Relaxed structures: Fm-3m Rh(100) on P4/nmm SrTiN2(001)

2 cells of Rh(100) on 1 of SrTiN2(001), with [010] along [100]; the film is strained by +2.2% and +2.2% in the plane and −1.8% along its normal. The learned potential PET-MAD placed the film on the substrate, for up to three pairs of terminations. DFT then relaxed up to 6 Å on each side of the interface, with the rest of the substrate held and the rest of the film rigid, and the same atoms of each slab alone.

The interface (N12Rh14Sr6Ti6), relaxed in r2SCAN+rVV10:
38
Lattice="3.877 0 0 0 3.877 0 0 0 48" pbc="T T F"
Sr 0.007 1.942 7.062
N 1.942 0 7.22
Ti 1.94 0.003 9.035
N 3.875 0.002 9.695
N 1.935 1.941 9.697
Ti 0 1.94 10.352
N 0 1.939 12.181
Sr 1.939 0 12.287
Sr 0 1.939 14.777
N 1.939 0 14.884
Ti 1.939 0 16.712
N 0 0 17.378
N 1.939 1.939 17.378
Ti 0 1.939 18.045
N 0 1.939 19.873
Sr 1.939 0 19.979
Sr 0 1.939 22.469
N 1.939 0 22.576
Ti 1.938 3.876 24.395
N 1.938 1.938 25.07
N 3.877 3.876 25.07
Ti 3.876 1.937 25.755
Sr 1.938 3.876 27.513
N 3.876 1.936 27.586
Rh 3.874 1.932 29.714
Rh 1.934 3.868 30.16
Rh 1.934 1.929 31.8
Rh 3.872 3.869 31.8
Rh 3.872 1.93 33.649
Rh 1.934 3.868 33.674
Rh 1.934 1.93 35.508
Rh 3.872 3.868 35.508
Rh 3.872 1.93 37.368
Rh 1.933 3.869 37.368
Rh 1.932 1.928 39.228
Rh 3.871 3.867 39.228
Rh 3.873 1.929 40.98
Rh 1.935 3.867 40.98

The strained slab of Fm-3m Rh(100) alone (Rh14), relaxed in r2SCAN+rVV10:
14
Lattice="3.877 0 0 0 3.877 0 0 0 24" pbc="T T F"
Rh 3.872 1.926 6.516
Rh 1.934 3.865 6.516
Rh 1.934 1.926 8.287
Rh 3.873 3.864 8.287
Rh 3.872 1.926 10.149
Rh 1.934 3.865 10.149
Rh 1.934 1.926 11.999
Rh 3.873 3.864 11.999
Rh 3.872 1.927 13.858
Rh 1.933 3.865 13.858
Rh 1.932 1.925 15.719
Rh 3.871 3.863 15.719
Rh 3.874 1.925 17.47
Rh 1.935 3.863 17.47
